Relaxed point defects in Mg4SnGe11Se24 (P2)

Each is one defect in a periodic cell, named by the atoms that it adds and removes. Nearby atoms may have rearranged, and its site needn't be the most stable one. Unless it was free, the lattice is the bulk crystal's, which may come from another functional.

One interstitial Se atom (Ge22Mg8Se49Sn2, charge +4), relaxed in r2SCAN+rVV10:
81
Lattice="12.972 0 -0.8377 1.7329 11.2684 -6.8819 -1.7329 11.2684 6.8819" pbc="T T T"
Se 9.334 11.894 -5.712
Se 6.18 10.53 -5.378
Se 9.484 8.04 -4.815
Mg 13.732 12.516 -4.353
Ge 13.808 8.381 -4.3
Se 2.34 10.335 -4.303
Se 3.026 13.737 -4.261
Ge 9.988 10.208 -4.127
Ge 11.061 15.875 -3.981
Mg 7.289 6.962 -3.875
Ge 4.63 10.248 -3.571
Ge 7.452 13.898 -3.604
Se 12.275 10.34 -3.479
Ge 3.613 15.888 -3.462
Se 11.634 13.714 -3.356
Se 5.779 4.696 -3.041
Se 5.896 15.968 -3.001
Se 5.145 8.08 -2.879
Se 11.723 17.568 -2.39
Se 11.723 6.008 -2.265
Se 8.469 10.624 -2.319
Se 1.983 5.225 -2.007
Se 5.318 11.896 -1.958
Se 1.967 16.447 -1.897
Se 8.411 3.088 -1.417
Se 8.598 14.427 -1.351
Se 7.952 6.596 -1.258
Se 11.702 3.389 -1.155
Se 7.978 17.863 -1.227
Se 2.138 8.97 -0.953
Se 2.136 20.163 -1.025
Mg 12.944 10.138 -0.866
Se 1.53 12.256 -0.904
Sn 12.971 14.458 -0.872
Mg 12.952 21.206 -0.859
Ge 8.99 0.942 -0.715
Ge 9.146 12.227 -0.667
Ge 10.245 18.006 -0.577
Ge 10.182 6.743 -0.498
Ge 6.471 8.623 -0.461
Mg 6.4 4.425 -0.407
Mg 6.424 15.631 -0.407
Ge 6.464 19.833 -0.411
Ge 2.76 6.866 -0.319
Ge 3.897 0.821 -0.204
Se 11.356 1.057 -0.156
Ge 3.78 12.281 -0.172
Ge 2.671 18.045 -0.227
Se 11.407 12.261 0.012
Se 10.83 8.883 0.077
Sn 1.53 3.436 0.151
Se 10.818 20.142 0.183
Se 4.971 6.63 0.423
Se 4.935 17.875 0.409
Se 4.232 3.078 0.503
Se 4.259 14.469 0.507
Se 10.884 16.341 1.061
Se 10.917 5.202 1.205
Se 7.735 12.024 1.245
Se 1.26 5.908 1.37
Se 4.47 10.659 1.466
Se 1.125 17.573 1.54
Se 7.774 8.086 1.989
Se 7.061 4.655 2.221
Se 6.988 15.935 2.181
Se 1.256 13.689 2.549
Se 0.677 10.314 2.577
Ge 8.299 10.221 2.738
Ge 9.257 15.934 2.707
Mg 5.663 6.984 3.049
Ge 5.401 13.91 2.96
Ge 1.812 15.859 3.09
Ge 2.961 10.197 3.249
Ge -0.853 8.347 3.392
Se 10.591 10.277 3.432
Mg -0.85 12.41 3.44
Se 9.838 13.712 3.493
Se 3.439 8.028 3.95
Se 6.787 10.497 4.56
Se 3.657 11.838 4.874
Se -0.142 12.208 6.066

One interstitial Se atom (Ge22Mg8Se49Sn2, charge -2), loosely relaxed in r2SCAN+rVV10:
81
Lattice="12.972 0 -0.8377 1.7329 11.2684 -6.8819 -1.7329 11.2684 6.8819" pbc="T T T"
Se 13.176 12.152 -6.849
Se 9.372 11.885 -5.716
Se 6.061 10.604 -5.312
Se 9.564 8.065 -4.825
Se 2.911 13.759 -4.398
Se 2.348 10.277 -4.258
Ge 13.764 8.321 -4.25
Ge 10.046 10.212 -4.134
Ge 11.09 15.863 -4.062
Mg 7.405 7.073 -3.85
Ge 7.363 13.961 -3.836
Ge 3.569 15.879 -3.691
Ge 4.614 10.273 -3.5
Se 12.314 10.315 -3.41
Mg 0.883 12.461 -3.365
Se 11.661 13.704 -3.417
Se 5.748 4.97 -3.238
Se 5.829 15.894 -2.936
Se 5.186 8.127 -2.836
Se 8.507 10.631 -2.366
Se 11.73 17.535 -2.445
Se 11.829 6.249 -2.345
Se 5.287 12.11 -2.159
Se 2.029 5.007 -1.899
Se 2.135 16.24 -1.821
Se 8.591 14.468 -1.371
Se 7.985 6.525 -1.265
Se 8 17.777 -1.288
Se 8.88 3.266 -1.242
Se 1.982 8.756 -1.051
Se 2.128 20.112 -1.059
Sn 12.945 14.507 -0.878
Sn 12.824 3.181 -0.847
Se 1.616 12.25 -0.785
Ge 9.157 12.282 -0.751
Mg 6.4 4.159 -0.658
Ge 6.441 19.795 -0.698
Ge 9.183 1.043 -0.588
Ge 10.231 6.679 -0.611
Ge 10.269 17.977 -0.608
Ge 6.414 8.694 -0.389
Ge 2.667 6.66 -0.284
Mg 6.435 15.584 -0.291
Ge 2.688 18.01 -0.288
Ge 3.966 12.177 -0.21
Se 11.407 12.26 -0.057
Se 10.781 8.852 0.049
Se 10.792 20.151 0.009
Mg 0.032 21.284 -0.031
Ge 3.695 1.105 0.126
Mg 0.002 10.118 0.06
Se 4.963 6.578 0.335
Se 4.969 17.911 0.387
Se 4.233 3.3 0.707
Se 4.563 14.162 0.837
Se 4.489 10.16 0.891
Se 7.599 11.768 0.98
Se 10.927 16.349 1.035
Se 10.956 5.166 1.139
Se 1.101 17.662 1.472
Se 1.214 6.301 1.586
Se 7.103 4.627 2.068
Se 7.692 8.066 2.066
Se 7.132 16.006 2.293
Ge 11.993 8.382 2.428
Se 1.166 13.85 2.451
Se 0.606 10.258 2.603
Ge 8.248 10.227 2.707
Ge 9.417 15.94 2.84
Mg 5.565 6.803 2.975
Ge 3.121 10.464 3.069
Ge 1.744 16.029 3.109
Ge 6.289 13.54 3.269
Se 10.518 10.325 3.401
Mg -0.85 12.443 3.394
Se 9.948 13.724 3.407
Se 3.557 8.148 3.887
Se 3.94 13.578 4.416
Se 6.71 10.807 4.491
Se 3.577 11.455 5.546
Se -0.219 12.265 6.063

One interstitial Se atom (Ge22Mg8Se49Sn2, charge -4), relaxed in r2SCAN+rVV10:
81
Lattice="12.972 0 -0.8377 1.7329 11.2684 -6.8819 -1.7329 11.2684 6.8819" pbc="T T T"
Se 13.196 12.09 -6.857
Se 9.359 11.725 -5.865
Se 6.174 10.447 -5.416
Se 9.511 7.933 -4.764
Se 3.046 13.66 -4.354
Ge 13.835 8.257 -4.278
Ge 10.061 10.136 -4.219
Se 2.424 10.211 -4.239
Ge 11.029 15.787 -4.03
Mg 7.397 6.546 -3.779
Ge 7.291 13.873 -3.837
Ge 3.575 15.802 -3.722
Ge 4.715 10.041 -3.574
Se 12.33 10.263 -3.512
Mg 0.867 12.557 -3.429
Se 11.612 13.66 -3.367
Se 5.872 15.936 -3.102
Se 5.322 7.945 -2.81
Se 11.726 17.619 -2.639
Se 8.585 10.596 -2.416
Se 1.392 4.797 -1.989
Se 5.381 11.702 -1.955
Se 11.699 6.289 -1.915
Se 2.117 16.318 -1.932
Se 8.473 14.313 -1.498
Se 8.802 3.045 -1.385
Se 8.064 17.835 -1.296
Sn 12.639 3.454 -1.052
Se 7.911 6.542 -1.072
Se 2.195 20.228 -1.062
Se 1.969 8.675 -0.995
Mg 12.888 10.054 -0.885
Se 1.569 12.134 -0.843
Ge 9.243 0.875 -0.685
Ge 9.244 12.218 -0.75
Ge 10.42 17.848 -0.7
Mg 6.587 4.035 -0.541
Ge 2.089 6.388 -0.424
Ge 6.856 8.776 -0.391
Mg 6.483 15.677 -0.44
Ge 2.666 18.053 -0.374
Ge 10.164 6.828 -0.304
Ge 6.512 19.747 -0.331
Ge 3.758 0.819 -0.175
Ge 3.816 12.208 -0.226
Se 4.395 5.863 -0.07
Se 11.493 12.304 -0.071
Mg 0.045 21.292 0.032
Sn 0.254 14.799 0.12
Se 10.856 20.006 0.075
Se 10.703 9.056 0.234
Se 4.368 2.977 0.437
Se 10.864 15.83 0.41
Se 4.93 17.842 0.435
Se 4.424 14.348 0.479
Se 4.74 8.02 0.787
Se 7.751 11.899 1.092
Se 10.816 5.073 1.168
Se 1.051 17.548 1.223
Se 1.066 6.292 1.714
Se 4.524 10.882 1.693
Se 7.908 8.121 2.05
Se 7.01 4.622 2.116
Se 7.246 15.865 2.075
Se 0.674 10.332 2.534
Se 1.26 13.906 2.536
Ge 12.078 8.441 2.573
Ge 8.407 10.273 2.74
Ge 9.69 16.216 2.666
Ge 5.856 13.907 2.899
Mg 5.692 6.971 3.004
Ge 2.918 10.15 3.324
Mg -0.807 12.618 3.441
Se 10.002 13.847 3.385
Ge 1.814 16.173 3.393
Se 10.65 10.408 3.49
Se 4.302 15.633 3.818
Se 3.483 8.022 4.089
Se 6.857 10.546 4.523
Se 3.539 11.802 4.908
Se -0.226 12.236 6.085

One interstitial Se atom (Ge22Mg8Se49Sn2, charge +1, atomic moments summing to 0.7 μB), loosely relaxed in r2SCAN+rVV10:
81
Lattice="12.972 0 -0.8377 1.7329 11.2684 -6.8819 -1.7329 11.2684 6.8819" pbc="T T T"
Se 13.153 12.228 -6.882
Se 9.373 11.918 -5.791
Se 6.131 10.611 -5.292
Se 9.547 8.079 -4.893
Se 2.98 13.735 -4.365
Ge 13.826 8.372 -4.328
Se 2.374 10.336 -4.282
Ge 10.044 10.254 -4.203
Ge 11.089 15.884 -4.054
Mg 7.402 7.048 -3.88
Ge 7.34 13.91 -3.851
Ge 3.566 15.883 -3.693
Ge 4.62 10.235 -3.498
Se 12.312 10.328 -3.474
Mg 0.873 12.506 -3.421
Se 11.684 13.73 -3.366
Se 5.705 4.966 -3.183
Se 5.839 15.876 -2.982
Se 5.195 8.078 -2.869
Se 11.74 6.295 -2.384
Se 8.554 10.623 -2.388
Se 11.765 17.521 -2.411
Se 1.986 5.087 -1.869
Se 5.304 11.906 -1.931
Se 2.108 16.296 -1.845
Se 8.65 3.176 -1.44
Se 8.646 14.438 -1.386
Se 7.961 6.604 -1.266
Se 8.034 17.815 -1.267
Se 2.166 20.171 -1.027
Se 2.154 8.895 -0.945
Mg 12.955 10.041 -0.874
Sn 12.901 14.513 -0.907
Sn 12.894 3.22 -0.83
Se 1.54 12.265 -0.793
Ge 9.212 12.264 -0.764
Ge 9.168 1.033 -0.696
Mg 6.407 4.301 -0.562
Ge 10.237 6.71 -0.578
Ge 10.306 17.962 -0.566
Ge 6.462 8.542 -0.35
Mg 6.537 15.63 -0.357
Ge 6.539 19.772 -0.44
Ge 2.655 6.734 -0.256
Ge 2.712 18.036 -0.297
Ge 3.805 12.28 -0.138
Ge 3.706 0.99 0.022
Se 11.456 12.231 -0.036
Mg 0.023 21.34 -0.032
Se 10.815 8.862 0.112
Se 10.859 20.13 0.096
Se 4.934 6.549 0.407
Se 4.979 17.879 0.419
Se 4.308 3.166 0.616
Se 4.498 14.349 0.698
Se 7.654 11.67 0.943
Se 10.891 5.071 1.066
Se 10.932 16.342 1.087
Se 1.089 17.709 1.447
Se 1.165 6.281 1.564
Se 4.488 10.704 1.591
Se 7.099 4.604 2.105
Se 7.753 8.013 2.063
Se 7.094 15.949 2.253
Se 1.257 13.909 2.474
Ge 12.078 8.355 2.553
Se 0.637 10.338 2.576
Ge 8.324 10.179 2.712
Ge 5.998 13.403 2.753
Ge 9.368 15.913 2.849
Mg 5.625 6.785 2.998
Ge 1.692 16.142 3.148
Ge 2.885 10.048 3.231
Se 10.592 10.332 3.401
Mg -0.86 12.589 3.412
Se 9.929 13.727 3.464
Se 3.474 7.932 3.95
Se 3.831 13.667 4.251
Se 6.816 10.641 4.524
Se 3.549 11.366 5.218
Se -0.215 12.264 6.036

One interstitial Se atom (Ge22Mg8Se49Sn2, charge +3, atomic moments summing to 0.7 μB), loosely relaxed in r2SCAN+rVV10:
81
Lattice="12.972 0 -0.8377 1.7329 11.2684 -6.8819 -1.7329 11.2684 6.8819" pbc="T T T"
Se 9.304 11.872 -5.71
Se 6.184 10.504 -5.381
Se 9.49 8.034 -4.8
Mg 13.746 12.547 -4.357
Ge 13.826 8.392 -4.27
Se 2.344 10.342 -4.303
Se 3.038 13.722 -4.247
Ge 9.989 10.205 -4.121
Ge 11.057 15.883 -3.975
Mg 7.295 6.947 -3.877
Ge 4.637 10.238 -3.58
Ge 7.416 13.899 -3.634
Se 12.276 10.358 -3.479
Ge 3.603 15.9 -3.546
Se 11.635 13.721 -3.359
Se 5.79 4.691 -3.046
Se 5.887 15.967 -3.011
Se 5.152 8.072 -2.88
Se 11.732 17.572 -2.382
Se 8.477 10.623 -2.31
Se 11.737 5.986 -2.246
Se 1.99 5.325 -2.082
Se 5.33 11.865 -1.945
Se 1.978 16.405 -1.925
Se 8.373 3.054 -1.43
Se 7.951 6.586 -1.255
Se 8.596 14.432 -1.35
Se 7.979 17.865 -1.234
Se 11.646 3.379 -1.11
Se 2.13 8.959 -0.951
Se 2.144 20.143 -1.024
Mg 12.949 10.14 -0.865
Se 1.524 12.26 -0.902
Sn 12.976 14.467 -0.863
Mg 12.973 21.219 -0.857
Ge 8.962 0.916 -0.709
Ge 9.151 12.242 -0.667
Ge 10.243 18.013 -0.574
Ge 10.185 6.745 -0.508
Ge 6.464 8.608 -0.463
Mg 6.393 4.407 -0.403
Mg 6.425 15.63 -0.416
Ge 6.456 19.832 -0.423
Ge 2.731 6.835 -0.302
Ge 2.675 18.01 -0.276
Ge 3.905 0.827 -0.192
Ge 3.777 12.284 -0.178
Se 11.317 1.056 -0.147
Se 11.41 12.264 0.029
Sn 1.512 3.461 0.14
Se 10.835 8.881 0.075
Se 10.826 20.148 0.17
Se 4.965 6.634 0.413
Se 4.936 17.869 0.4
Se 4.311 3.046 0.528
Se 4.26 14.47 0.495
Se 10.883 16.354 1.072
Se 10.915 5.197 1.199
Se 7.736 12.005 1.239
Se 1.204 6.097 1.447
Se 4.47 10.65 1.451
Se 1.153 17.578 1.512
Se 7.773 8.08 1.989
Se 7.061 4.656 2.223
Se 6.992 15.92 2.181
Se 1.258 13.717 2.55
Se 0.679 10.313 2.577
Ge 8.298 10.214 2.743
Ge 9.261 15.92 2.724
Mg 5.656 6.968 3.036
Ge 5.4 13.895 2.964
Ge 1.818 15.895 3.097
Ge 2.966 10.203 3.244
Ge -0.843 8.349 3.407
Se 10.588 10.284 3.44
Mg -0.827 12.424 3.476
Se 9.855 13.712 3.503
Se 3.464 8.046 3.969
Se 6.766 10.488 4.549
Se 3.646 11.84 4.866
Se -0.132 12.157 6.079

One interstitial Se atom (Ge22Mg8Se49Sn2, charge -1, atomic moments summing to 0.7 μB), loosely relaxed in r2SCAN+rVV10:
81
Lattice="12.972 0 -0.8377 1.7329 11.2684 -6.8819 -1.7329 11.2684 6.8819" pbc="T T T"
Se 13.19 12.181 -6.865
Se 9.351 11.899 -5.792
Se 6.093 10.585 -5.306
Se 9.533 8.09 -4.86
Se 2.946 13.763 -4.372
Ge 13.804 8.366 -4.29
Se 2.372 10.317 -4.268
Ge 10.028 10.251 -4.18
Ge 11.09 15.864 -4.06
Ge 7.368 13.924 -3.868
Mg 7.391 7.054 -3.846
Ge 3.575 15.894 -3.674
Ge 4.632 10.242 -3.493
Se 12.304 10.34 -3.464
Mg 0.886 12.497 -3.388
Se 11.654 13.7 -3.439
Se 5.731 4.94 -3.2
Se 5.845 15.853 -2.958
Se 5.177 8.086 -2.842
Se 11.786 6.294 -2.363
Se 8.529 10.624 -2.375
Se 11.729 17.542 -2.442
Se 5.299 12.02 -2.063
Se 2.006 5.051 -1.886
Se 2.109 16.263 -1.834
Se 8.622 14.454 -1.382
Se 8.865 3.277 -1.307
Se 8.01 17.785 -1.265
Se 7.959 6.584 -1.241
Se 2.054 8.836 -1.018
Se 2.145 20.136 -1.046
Sn 12.91 14.537 -0.877
Sn 12.878 3.207 -0.832
Mg 12.958 10.12 -0.847
Se 1.582 12.274 -0.795
Ge 9.188 12.276 -0.763
Mg 6.403 4.121 -0.651
Ge 9.206 1.067 -0.627
Ge 10.227 6.713 -0.596
Ge 10.283 17.976 -0.593
Ge 6.479 19.769 -0.552
Ge 2.652 6.708 -0.28
Ge 6.416 8.595 -0.325
Mg 6.476 15.573 -0.313
Ge 2.706 18.019 -0.301
Ge 3.891 12.247 -0.172
Se 11.431 12.258 -0.05
Se 10.814 20.151 0.032
Mg 0.037 21.306 -0.033
Ge 3.728 1.041 0.063
Se 10.798 8.874 0.078
Se 4.936 6.551 0.372
Se 4.973 17.879 0.421
Se 4.262 3.232 0.675
Se 4.521 14.259 0.779
Se 7.62 11.753 0.951
Se 10.934 5.167 1.125
Se 10.941 16.369 1.064
Se 4.498 10.39 1.208
Se 1.121 17.675 1.461
Se 1.191 6.285 1.569
Se 7.108 4.619 2.062
Se 7.695 8.054 2.078
Se 7.127 16.012 2.28
Se 1.14 13.885 2.448
Ge 12.02 8.363 2.46
Se 0.607 10.291 2.566
Mg 12.099 12.52 2.577
Ge 8.278 10.229 2.687
Ge 9.403 15.947 2.843
Mg 5.587 6.749 2.996
Ge 2.986 10.153 3.137
Ge 1.724 16.057 3.131
Ge 6.249 13.518 3.215
Se 10.548 10.329 3.395
Se 9.935 13.739 3.425
Se 3.494 7.965 3.935
Se 3.913 13.579 4.323
Se 6.764 10.795 4.492
Se 3.533 11.358 5.346
Se -0.206 12.264 6.056

One interstitial Se atom (Ge22Mg8Se49Sn2, charge -3, atomic moments summing to 0.7 μB), loosely relaxed in r2SCAN+rVV10:
81
Lattice="12.972 0 -0.8377 1.7329 11.2684 -6.8819 -1.7329 11.2684 6.8819" pbc="T T T"
Se 13.148 12.05 -6.899
Se 9.34 11.784 -5.862
Se 6.162 10.376 -5.529
Se 9.492 7.994 -4.821
Ge 13.85 8.205 -4.551
Se 2.914 13.749 -4.489
Se 2.442 10.235 -4.283
Mg 13.814 12.454 -4.291
Ge 10.07 10.183 -4.235
Ge 11.037 15.766 -4.041
Mg 7.331 6.758 -3.787
Ge 7.335 13.875 -3.824
Ge 3.505 15.838 -3.672
Ge 4.76 10.115 -3.63
Se 12.349 10.206 -3.569
Se 11.619 13.61 -3.428
Se 5.824 15.9 -3.094
Se 5.347 8.078 -2.73
Se 8.562 10.706 -2.476
Se 11.743 6.178 -2.372
Se 11.768 17.375 -2.392
Se 5.358 11.946 -2.21
Se 2.093 16.23 -1.827
Se 8.738 3.079 -1.394
Se 1.805 4.387 -1.43
Se 8.017 17.866 -1.366
Se 8.646 14.466 -1.334
Se 2.204 20.179 -1.183
Se 7.982 6.49 -1.146
Se 1.92 8.444 -1.138
Se 1.549 12.211 -0.864
Sn 12.644 3.298 -0.834
Ge 9.175 0.902 -0.721
Ge 9.201 12.269 -0.745
Mg 6.524 4.13 -0.552
Ge 10.282 17.906 -0.614
Ge 10.259 6.595 -0.54
Mg 6.483 15.737 -0.493
Ge 2.661 18.048 -0.365
Ge 6.497 19.813 -0.406
Ge 7.079 8.898 -0.294
Ge 3.88 12.325 -0.307
Ge 2.34 6.311 -0.25
Ge 3.756 0.875 -0.117
Mg 0.043 9.972 -0.13
Se 10.85 8.804 0.001
Se 11.454 12.141 -0.043
Se 10.834 20.102 -0.04
Mg 0.106 21.258 -0.033
Sn 0.005 14.472 0.097
Se 4.683 6.158 0.217
Se 4.932 17.903 0.444
Se 4.425 14.491 0.491
Se 4.443 2.981 0.63
Se 4.736 8.659 0.778
Se 7.632 11.711 1.02
Se 11 16.381 1.131
Se 10.929 5.056 1.179
Se 1.074 17.629 1.265
Se 1.121 6.375 1.778
Se 4.413 11.059 1.768
Se 7.046 4.617 2.111
Se 8.003 7.958 2.068
Se 7.176 15.954 2.12
Ge 12.062 8.363 2.499
Se 0.673 10.265 2.503
Se 1.232 13.9 2.523
Ge 8.349 10.17 2.748
Mg 5.581 6.997 2.766
Ge 9.427 15.809 2.83
Ge 5.673 13.95 2.87
Ge 2.899 10.115 3.424
Se 10.618 10.34 3.407
Mg -0.748 12.52 3.42
Se 9.945 13.615 3.4
Ge 1.665 16.174 3.421
Se 4.186 15.772 3.788
Se 3.5 7.941 4.11
Se 6.774 10.55 4.498
Se 3.488 11.859 4.946
Se -0.232 12.203 6.079

Mg in place of one Sn atom (Ge22Mg9Se48Sn, charge -1, atomic moments summing to 0.7 μB), relaxed in r2SCAN+rVV10:
80
Lattice="12.972 0 -0.8377 1.7329 11.2684 -6.8819 -1.7329 11.2684 6.8819" pbc="T T T"
Se 13.104 12.217 -6.923
Se 9.344 11.788 -5.732
Se 6.184 10.555 -5.412
Se 2.672 14.078 -4.851
Se 9.581 7.951 -4.743
Se 2.38 10.307 -4.271
Ge 10.035 10.146 -4.112
Ge 11.118 15.821 -3.993
Mg 7.372 6.823 -3.875
Ge 7.315 13.869 -3.926
Ge 3.506 15.987 -3.811
Ge 4.676 10.193 -3.612
Se 12.32 10.315 -3.453
Mg 0.931 12.561 -3.516
Ge 0.878 8.342 -3.394
Se 11.696 13.674 -3.36
Se 5.795 15.859 -3.082
Se 5.838 4.651 -3.031
Se 5.239 8.051 -2.888
Se 11.769 17.589 -2.499
Se 8.536 10.6 -2.303
Se 5.262 11.953 -2.083
Se 11.927 6.017 -1.966
Se 2.094 16.237 -1.901
Se 2.051 5.029 -1.833
Se 8.563 14.39 -1.422
Se 8.634 3.108 -1.344
Se 8.031 6.595 -1.226
Se 8.037 17.81 -1.247
Se 2.134 8.897 -0.991
Se 2.13 20.077 -0.974
Se 1.551 12.264 -0.88
Mg 12.022 3.461 -0.757
Mg 12.961 10.14 -0.836
Sn 12.96 14.559 -0.813
Ge 9.107 0.923 -0.655
Ge 9.166 12.268 -0.671
Ge 10.358 17.899 -0.609
Ge 10.284 6.829 -0.483
Mg 6.496 4.307 -0.436
Ge 6.509 8.557 -0.398
Mg 6.48 15.627 -0.421
Ge 6.539 19.798 -0.444
Ge 2.689 6.744 -0.287
Ge 2.694 17.926 -0.29
Ge 3.785 0.909 -0.2
Ge 3.81 12.227 -0.204
Se 11.432 12.296 0.042
Mg 0.018 21.338 0.004
Se 10.867 20.05 0.109
Se 10.792 8.989 0.176
Se 4.976 6.581 0.392
Se 4.979 17.844 0.389
Se 4.387 3.072 0.513
Se 4.375 14.373 0.545
Se 10.982 16.138 0.847
Se 10.911 5.163 1.151
Se 7.666 11.885 1.15
Se 4.443 10.571 1.439
Se 1.259 6.546 1.613
Se 1.224 17.571 1.568
Se 7.735 8.052 2.044
Se 7.113 4.613 2.181
Se 7.079 15.84 2.194
Se 1.26 13.758 2.535
Se 0.685 10.342 2.622
Ge 8.303 10.208 2.752
Ge 9.462 15.995 2.793
Ge 5.568 13.907 2.935
Mg 5.618 6.802 3.022
Ge 1.81 15.913 3.227
Ge 2.977 10.227 3.296
Ge -0.854 8.391 3.453
Se 10.581 10.325 3.46
Mg -0.837 12.542 3.568
Se 10.09 13.872 3.645
Se 3.555 8.082 4.045
Se 6.78 10.557 4.555
Se 3.62 11.874 4.904
Se -0.193 12.19 6.117

Mg in place of one Ge atom (Ge21Mg9Se48Sn2, charge +2), relaxed in r2SCAN+rVV10:
80
Lattice="12.972 0 -0.8377 1.7329 11.2684 -6.8819 -1.7329 11.2684 6.8819" pbc="T T T"
Se 13.193 12.237 -6.871
Se 6.22 10.447 -5.738
Se 9.384 12.016 -5.683
Se 9.411 8.124 -4.782
Se 2.326 10.18 -4.364
Ge 13.703 8.236 -4.275
Mg 13.751 12.293 -4.229
Ge 9.9 10.277 -4.082
Se 3.2 13.529 -4.127
Ge 4.666 10.25 -3.959
Ge 11.149 15.916 -4.035
Ge 7.521 13.894 -3.854
Mg 7.278 7.02 -3.756
Ge 3.698 15.882 -3.578
Se 12.196 10.223 -3.431
Se 11.666 13.739 -3.344
Se 5.843 4.733 -2.999
Se 5.962 15.898 -3.004
Se 5.257 8.381 -2.753
Se 4.879 12.411 -2.756
Se 11.836 17.519 -2.374
Se 11.836 6.251 -2.322
Se 8.392 10.679 -2.242
Se 2.055 5.01 -1.898
Se 2.161 16.153 -1.766
Se 8.629 3.167 -1.423
Se 8.63 14.465 -1.358
Se 7.974 6.632 -1.167
Se 8.012 17.899 -1.22
Se 2.038 8.765 -0.968
Se 2.036 20.019 -1.028
Se 1.473 12.161 -0.878
Sn 12.988 14.259 -0.941
Mg 12.897 21.258 -0.876
Mg 12.933 10.098 -0.838
Ge 9.176 1.04 -0.633
Ge 10.26 6.685 -0.557
Ge 9.101 12.309 -0.617
Ge 10.291 17.936 -0.577
Mg 6.505 4.353 -0.398
Ge 6.458 19.89 -0.392
Ge 3.918 0.991 -0.335
Mg 6.552 15.737 -0.34
Sn 0.062 3.117 -0.19
Ge 2.679 6.659 -0.228
Mg 3.859 12.18 -0.155
Ge 2.705 17.949 -0.223
Ge 6.517 8.64 -0.107
Se 11.37 12.22 0.041
Se 10.806 8.831 0.138
Se 10.793 20.08 0.156
Se 4.968 6.575 0.418
Se 4.977 17.952 0.491
Se 4.403 3.083 0.571
Se 4.542 14.454 0.611
Se 10.896 4.969 1.018
Se 10.952 16.276 1.039
Se 7.571 11.916 1.181
Se 4.602 10.424 1.51
Se 1.203 6.141 1.618
Se 1.219 17.591 1.606
Se 7.145 4.717 2.205
Se 7.762 8.068 2.17
Se 7.18 16.056 2.252
Se 1.311 13.757 2.398
Ge 12.049 8.292 2.551
Se 0.683 10.221 2.59
Ge 8.264 10.27 2.82
Ge 5.594 14.105 2.89
Ge 9.457 15.946 2.864
Mg 5.551 6.93 3.057
Ge 3.017 10.104 3.195
Ge 1.845 15.901 3.179
Se 10.579 10.304 3.404
Mg -0.776 12.442 3.431
Se 10.031 13.759 3.537
Se 3.423 8.008 4.133
Se 6.806 10.617 4.67
Se 3.592 11.968 4.656
Se -0.132 12.156 6.011

Mg in place of one Ge atom (Ge21Mg9Se48Sn2, charge +4), relaxed in r2SCAN+rVV10:
80
Lattice="12.972 0 -0.8377 1.7329 11.2684 -6.8819 -1.7329 11.2684 6.8819" pbc="T T T"
Se 13.151 12.219 -6.943
Se 9.35 11.977 -5.852
Se 6.224 10.481 -5.728
Se 9.476 8.204 -4.832
Ge 13.676 8.305 -4.575
Se 2.338 10.301 -4.343
Ge 9.979 10.374 -4.155
Mg 13.803 12.404 -4.207
Se 3.198 13.594 -4.198
Ge 11.131 15.87 -4.075
Ge 4.69 10.366 -3.921
Mg 7.281 7.325 -3.779
Ge 7.311 13.714 -3.816
Ge 3.677 15.901 -3.558
Se 12.284 10.274 -3.502
Se 11.635 13.682 -3.451
Se 5.942 15.819 -2.978
Se 5.785 4.988 -2.926
Se 5.239 8.481 -2.719
Se 4.782 12.492 -2.719
Se 11.833 17.501 -2.429
Se 11.864 6.389 -2.324
Se 8.428 10.658 -2.34
Se 2.034 5.371 -1.877
Se 2.242 16.084 -1.678
Se 8.471 3.008 -1.622
Se 8.513 14.36 -1.359
Se 8.038 6.599 -1.252
Se 8.039 17.822 -1.194
Se 2.119 20.044 -1.064
Sn 12.816 14.376 -1.044
Mg 12.881 10.347 -0.878
Ge 9.161 0.817 -0.773
Se 1.541 12.338 -0.814
Ge 9.037 12.221 -0.61
Ge 10.329 17.848 -0.607
Ge 10.3 6.712 -0.544
Se 2.397 9.08 -0.463
Ge 3.914 0.95 -0.415
Ge 6.49 19.802 -0.368
Mg 6.497 4.351 -0.341
Mg 6.506 15.678 -0.316
Ge 2.736 17.965 -0.271
Sn 0.052 3.117 -0.151
Ge 6.783 8.598 -0.166
Ge 2.834 6.71 -0.044
Mg 0.044 21.287 -0.013
Se 10.833 8.876 0.107
Se 11.301 12.27 0.076
Se 10.836 20.049 0.094
Se 4.387 3.052 0.454
Se 5.099 6.568 0.48
Se 4.977 17.848 0.538
Se 10.853 4.911 0.936
Se 4.998 13.852 1.048
Se 3.913 10.088 1.088
Se 10.977 16.241 1.053
Se 7.584 11.724 1.222
Mg 2.837 12.578 1.304
Se 1.206 17.689 1.539
Se 1.188 6.12 1.606
Se 7.863 7.899 2.127
Se 7.133 4.574 2.218
Se 7.278 16.296 2.224
Ge 12.016 8.273 2.527
Se 0.595 10.242 2.63
Mg 12.025 12.42 2.641
Se 1.13 13.905 2.688
Ge 8.354 10.094 2.763
Ge 9.549 16.025 2.926
Mg 5.683 6.752 3.088
Ge 5.706 14.689 3.087
Ge 1.772 16.088 3.197
Ge 2.827 9.849 3.327
Se 10.595 10.246 3.46
Se 9.949 13.813 3.587
Se 3.442 7.772 4.089
Se 6.803 10.405 4.554
Se 3.631 11.76 4.574
Se -0.148 12.155 6.007
